Relaxed structures: Pm-3m Ti3InN(100) on I4/m Ta4N5(001)

5 cells of Ti3InN(100) on 2 of Ta4N5(001), with [02-1] along [110]; the film is strained by +3.7% and +3.7% in the plane and −3.5% along its normal. The learned potential PET-MAD placed the film on the substrate, for up to three pairs of terminations. DFT then relaxed up to 6 Å on each side of the interface, with the rest of the substrate held and the rest of the film rigid, and the same atoms of each slab alone.

The interface (15 In, 75 N, 48 Ta and 45 Ti atoms), relaxed in r2SCAN+rVV10:
183
Lattice="6.8486 6.8486 0 -6.8486 6.8486 0 0 0 36" pbc="T T F"
N -3.426 10.268 6.503
N 3.422 10.268 6.503
N 0.678 2.151 6.606
N -0.67 4.687 6.603
N -4.692 6.17 6.608
N 2.156 6.17 6.608
N -2.158 7.518 6.604
N 4.691 7.518 6.604
N 0.678 8.999 6.606
N -0.67 11.535 6.603
Ta -1.386 2.636 6.84
Ta 1.387 4.203 6.843
Ta -2.642 5.455 6.841
Ta 4.207 5.455 6.841
Ta -4.206 8.235 6.839
Ta 2.643 8.235 6.839
Ta -1.386 9.485 6.84
Ta 1.387 11.052 6.843
Ta 0.676 1.928 8.806
N -1.381 2.788 8.817
N 1.373 4.057 8.82
Ta -0.681 4.912 8.802
N -2.79 5.471 8.817
N 4.059 5.471 8.817
Ta -4.917 6.165 8.806
Ta 1.932 6.165 8.806
Ta -1.937 7.527 8.808
Ta 4.912 7.527 8.808
N -4.063 8.223 8.818
N 2.786 8.223 8.818
Ta 0.676 8.777 8.806
N -1.381 9.636 8.817
N 1.373 10.906 8.82
Ta -0.681 11.76 8.802
N -0.001 6.844 8.872
N -0.001 13.693 8.872
Ta -1.486 2.692 10.946
Ta 1.485 4.155 10.948
Ta -2.699 5.36 10.945
Ta 4.15 5.36 10.945
Ta -4.155 8.329 10.946
Ta 2.693 8.329 10.946
Ta -1.486 9.541 10.946
Ta 1.485 11.003 10.948
N 0.635 2.13 10.955
N -0.64 4.72 10.955
N -4.724 6.216 10.956
N 2.124 6.216 10.956
N -2.127 7.482 10.956
N 4.722 7.481 10.956
N 0.635 8.979 10.955
N -3.425 10.269 10.972
N 3.424 10.269 10.972
N -0.64 11.569 10.955
N -1.324 2.805 13.05
N -2.808 5.524 13.05
Ta 0.7 1.932 13.111
N 1.311 4.069 13.061
Ta -0.737 4.901 13.121
N 4.069 5.535 13.06
Ta -4.904 6.111 13.121
Ta 1.933 6.146 13.111
N -0.002 6.847 13.091
N 6.847 6.847 13.091
Ta -1.936 7.549 13.11
Ta 4.901 7.583 13.121
N -4.072 8.16 13.061
N 2.805 8.171 13.05
Ta 0.734 8.792 13.121
N -1.314 9.625 13.06
N 1.322 10.889 13.05
Ta -0.703 11.762 13.11
N 0.634 2.108 15.197
Ta -1.489 2.698 15.181
N 3.423 3.423 15.21
Ta 1.472 4.129 15.217
N -0.625 4.713 15.239
Ta -2.701 5.359 15.181
Ta 4.129 5.374 15.217
N -4.716 6.223 15.239
N 2.108 6.212 15.197
N -2.11 7.482 15.197
N 4.713 7.471 15.239
Ta -4.131 8.32 15.217
Ta 2.699 8.335 15.181
N 0.622 8.981 15.238
Ta -1.475 9.565 15.217
N 3.423 10.271 15.184
Ta 1.487 10.996 15.181
N -0.637 11.587 15.197
Ta 0.72 1.991 17.3
N -1.336 2.781 17.343
N 1.333 4.086 17.335
N -2.784 5.513 17.343
N 4.086 5.513 17.335
Ta 1.991 6.127 17.299
N -0.001 6.847 17.281
N 6.847 6.847 17.281
Ta -1.993 7.567 17.299
N -4.089 8.181 17.335
N 2.781 8.182 17.343
N -1.336 9.608 17.335
N 1.333 10.913 17.343
Ta -0.722 11.704 17.299
Ta -0.737 4.883 17.406
Ta -4.886 6.111 17.406
Ta 4.884 7.583 17.405
Ta 0.735 8.812 17.406
Ti 1.445 4.08 19.32
Ti 4.08 5.401 19.32
Ti -4.083 8.294 19.32
Ti -1.448 9.614 19.32
Ti -1.3 2.702 19.381
Ti -2.705 5.548 19.381
Ti -0.001 6.847 19.442
Ti 6.848 6.847 19.442
Ti 2.702 8.147 19.381
Ti 1.299 10.992 19.381
N -0.673 4.764 19.491
N -4.767 6.176 19.491
N 4.765 7.519 19.491
N 0.671 8.93 19.491
N 3.423 3.423 19.602
In 3.423 10.272 21.376
In 0.69 2.049 21.468
Ti -0.629 4.782 21.505
Ti -4.784 6.22 21.505
In 2.049 6.157 21.468
In -2.051 7.538 21.469
Ti 4.782 7.475 21.505
Ti 0.627 8.913 21.505
In -0.692 11.646 21.469
Ti 3.424 3.423 21.584
Ti -1.38 2.742 23.484
Ti 1.359 4.105 23.528
N -0.697 4.796 23.517
Ti -2.744 5.469 23.483
Ti 4.104 5.487 23.528
N -4.798 6.152 23.517
Ti -0.001 6.848 23.511
Ti 6.848 6.848 23.511
N 4.795 7.544 23.517
Ti -4.107 8.208 23.528
Ti 2.742 8.226 23.483
N 0.695 8.9 23.517
Ti -1.361 9.591 23.528
Ti 1.377 10.953 23.484
N 3.423 3.423 23.554
In 0.683 2.054 25.518
Ti 3.422 3.423 25.522
Ti -0.687 4.793 25.522
Ti -4.796 6.163 25.522
In 2.053 6.163 25.518
In -2.056 7.533 25.518
Ti 4.792 7.532 25.522
Ti 0.683 8.902 25.522
In 3.423 10.273 25.518
In -0.687 11.642 25.518
Ti -1.371 2.742 27.527
N 3.417 3.428 27.528
Ti 1.359 4.108 27.528
N -0.692 4.798 27.528
Ti -2.751 5.478 27.528
Ti 4.107 5.481 27.527
N -4.802 6.168 27.528
Ti 6.838 6.848 27.528
Ti -0.002 6.851 27.527
N 4.787 7.537 27.528
Ti -4.111 8.22 27.527
Ti 2.728 8.217 27.528
N 0.677 8.907 27.528
Ti -1.381 9.587 27.528
Ti 1.368 10.96 27.527
In 0.679 2.053 29.534
Ti 3.42 3.422 29.467
Ti -0.689 4.791 29.467
Ti -4.798 6.161 29.467
In 2.048 6.162 29.534
In -2.061 7.532 29.534
Ti 4.79 7.531 29.467
Ti 0.681 8.9 29.467
In 3.418 10.272 29.534
In -0.691 11.641 29.534

The strained slab of Pm-3m Ti3InN(100) alone (15 In, 15 N and 45 Ti atoms), relaxed in r2SCAN+rVV10:
75
Lattice="6.8486 6.8486 0 -6.8486 6.8486 0 0 0 24" pbc="T T F"
N -0.684 4.791 6.925
N -4.793 6.161 6.925
N 4.795 7.53 6.925
N 0.686 8.9 6.925
N -3.423 10.27 6.925
Ti -1.368 2.736 7.184
Ti 1.371 4.106 7.182
Ti -2.738 5.475 7.182
Ti 4.111 5.476 7.184
Ti 0.002 6.845 7.184
Ti -4.108 8.215 7.184
Ti 2.741 8.215 7.182
Ti -1.368 9.585 7.182
Ti 1.371 10.954 7.184
Ti 0.001 13.694 7.182
In 0.686 2.051 9.057
Ti -0.683 4.79 9.056
Ti -4.792 6.16 9.056
In 2.056 6.16 9.057
In -2.053 7.53 9.057
Ti 4.796 7.529 9.056
Ti 0.687 8.899 9.056
Ti -3.423 10.269 9.056
In 3.426 10.27 9.057
In -0.683 11.639 9.057
Ti -1.368 2.737 11.068
Ti 1.373 4.107 11.069
N -0.682 4.791 11.051
Ti -2.737 5.476 11.069
Ti 4.111 5.476 11.068
N -4.791 6.161 11.051
Ti -6.846 6.846 11.069
Ti 0.001 6.846 11.068
N 4.797 7.531 11.051
Ti -4.108 8.216 11.068
Ti 2.742 8.216 11.069
N 0.688 8.9 11.051
Ti -1.367 9.585 11.069
N -3.422 10.27 11.051
Ti 1.371 10.955 11.068
In 0.686 2.054 13.059
In -3.423 3.423 13.059
Ti -0.683 4.792 13.063
Ti -4.793 6.162 13.063
In 2.056 6.163 13.059
In -2.053 7.532 13.059
Ti 4.795 7.532 13.063
Ti 0.686 8.901 13.063
Ti -3.423 10.271 13.063
In -0.683 11.642 13.059
Ti -1.368 2.741 15.068
N 3.42 3.427 15.069
Ti 1.362 4.107 15.069
N -0.689 4.797 15.069
Ti -2.747 5.477 15.069
Ti 4.111 5.48 15.068
N -4.798 6.167 15.069
Ti 0.002 6.85 15.068
Ti 6.841 6.847 15.069
N 4.79 7.537 15.069
Ti -4.107 8.22 15.068
Ti 2.732 8.217 15.069
N 0.681 8.906 15.069
Ti -1.378 9.586 15.069
Ti 1.371 10.959 15.068
Ti -0.686 4.79 17.008
Ti -4.795 6.16 17.008
Ti 4.793 7.53 17.008
Ti 0.684 8.9 17.008
Ti -3.425 10.269 17.008
In 0.682 2.053 17.075
In 2.052 6.162 17.075
In -2.058 7.531 17.075
In 3.421 10.271 17.075
In -0.688 11.641 17.075
